Relaxed structures: Pd2Al with Sb on 4 of 8 Al sites

The cell and atoms relaxed within their starting symmetry. The learned potential PET-MAD chose the sites of any additives.

The crystal (Al2Pd8Sb2), relaxed in r2SCAN:
{"group": "Pmc2_1", "cell": {"a": 4.189, "b": 8.003, "c": 5.664}, "sites": [["Al", "2a", 0, 0.1323, 0.7101], ["Pd", "2a", 0, 0.1747, 0.1509], ["Pd", "2a", 0, 0.4448, 0.5595], ["Pd", "2b", 0.5, 0.0454, 0.4601], ["Pd", "2b", 0.5, 0.2968, 0.8284], ["Sb", "2b", 0.5, 0.3613, 0.291]]}
